Relaxed structures: Mg6In2N

In Mg6In2N, every N atom was replaced by C or O. Each began in the structure of Mg6In2N, and the atoms and the lattice relaxed within its symmetry.

Mg6In2N (P4/mmm), relaxed in LDA (Quantum ESPRESSO):
{"group": "P4/mmm", "cell": {"a": 4.316, "c": 8.768}, "sites": [["In", "2h", 0.5, 0.5, 0.2635], ["Mg", "2e", 0, 0.5, 0.5], ["Mg", "2f", 0, 0.5, 0], ["Mg", "2g", 0, 0, 0.2394], ["N", "1a", 0, 0, 0]]}

Mg6In2N (P4/mmm), relaxed in r2SCAN+rVV10 (VASP):
{"group": "P4/mmm", "cell": {"a": 4.366, "c": 8.901}, "sites": [["In", "2h", 0.5, 0.5, 0.2633], ["Mg", "2e", 0, 0.5, 0.5], ["Mg", "2f", 0, 0.5, 0], ["Mg", "2g", 0, 0, 0.2378], ["N", "1a", 0, 0, 0]]}

Mg6In2N (P4/mmm), relaxed in TM (VASP):
{"group": "P4/mmm", "cell": {"a": 4.364, "c": 8.861}, "sites": [["In", "2h", 0.5, 0.5, 0.263], ["Mg", "2e", 0, 0.5, 0.5], ["Mg", "2f", 0, 0.5, 0], ["Mg", "2g", 0, 0, 0.2397], ["N", "1a", 0, 0, 0]]}

Mg6In2N (P4/mmm), relaxed in HSE06 (our DFT code):
{"group": "P4/mmm", "cell": {"a": 4.396, "c": 8.982}, "sites": [["In", "2h", 0.5, 0.5, 0.2644], ["Mg", "2e", 0, 0.5, 0.5], ["Mg", "2f", 0, 0.5, 0], ["Mg", "2g", 0, 0, 0.2359], ["N", "1a", 0, 0, 0]]}

Mg6In2C (P4/mmm), relaxed in PBEsol (our DFT code):
{"group": "P4/mmm", "cell": {"a": 4.439, "c": 8.999}, "sites": [["C", "1a", 0, 0, 0], ["In", "2h", 0.5, 0.5, 0.2691], ["Mg", "2e", 0, 0.5, 0.5], ["Mg", "2f", 0, 0.5, 0], ["Mg", "2g", 0, 0, 0.2431]]}

Mg6In2C (P4/mmm), relaxed in r2SCAN+rVV10 (VASP):
{"group": "P4/mmm", "cell": {"a": 4.433, "c": 8.973}, "sites": [["C", "1a", 0, 0, 0], ["In", "2h", 0.5, 0.5, 0.2701], ["Mg", "2e", 0, 0.5, 0.5], ["Mg", "2f", 0, 0.5, 0], ["Mg", "2g", 0, 0, 0.2428]]}

Mg6In2C (P4/mmm), relaxed in HSE06 (our DFT code):
{"group": "P4/mmm", "cell": {"a": 4.471, "c": 9.027}, "sites": [["C", "1a", 0, 0, 0], ["In", "2h", 0.5, 0.5, 0.273], ["Mg", "2e", 0, 0.5, 0.5], ["Mg", "2f", 0, 0.5, 0], ["Mg", "2g", 0, 0, 0.2417]]}

Mg6In2O (P4/mmm), relaxed in PBEsol (our DFT code):
{"group": "P4/mmm", "cell": {"a": 4.436, "c": 8.687}, "sites": [["In", "2h", 0.5, 0.5, 0.255], ["Mg", "2e", 0, 0.5, 0.5], ["Mg", "2f", 0, 0.5, 0], ["Mg", "2g", 0, 0, 0.2448], ["O", "1a", 0, 0, 0]]}

Mg6In2O (P4/mmm), relaxed in LDA (Quantum ESPRESSO):
{"group": "P4/mmm", "cell": {"a": 4.365, "c": 8.565}, "sites": [["In", "2h", 0.5, 0.5, 0.2546], ["Mg", "2e", 0, 0.5, 0.5], ["Mg", "2f", 0, 0.5, 0], ["Mg", "2g", 0, 0, 0.2453], ["O", "1a", 0, 0, 0]]}

Mg6In2O (P4/mmm), relaxed in r2SCAN+rVV10 (VASP):
{"group": "P4/mmm", "cell": {"a": 4.415, "c": 8.678}, "sites": [["In", "2h", 0.5, 0.5, 0.2544], ["Mg", "2e", 0, 0.5, 0.5], ["Mg", "2f", 0, 0.5, 0], ["Mg", "2g", 0, 0, 0.2435], ["O", "1a", 0, 0, 0]]}

Mg6In2O (P4/mmm), relaxed in TM (VASP):
{"group": "P4/mmm", "cell": {"a": 4.41, "c": 8.664}, "sites": [["In", "2h", 0.5, 0.5, 0.2549], ["Mg", "2e", 0, 0.5, 0.5], ["Mg", "2f", 0, 0.5, 0], ["Mg", "2g", 0, 0, 0.2454], ["O", "1a", 0, 0, 0]]}

Mg6In2O (P4/mmm), relaxed in HSE06 (our DFT code):
{"group": "P4/mmm", "cell": {"a": 4.459, "c": 8.727}, "sites": [["In", "2h", 0.5, 0.5, 0.2552], ["Mg", "2e", 0, 0.5, 0.5], ["Mg", "2f", 0, 0.5, 0], ["Mg", "2g", 0, 0, 0.2423], ["O", "1a", 0, 0, 0]]}
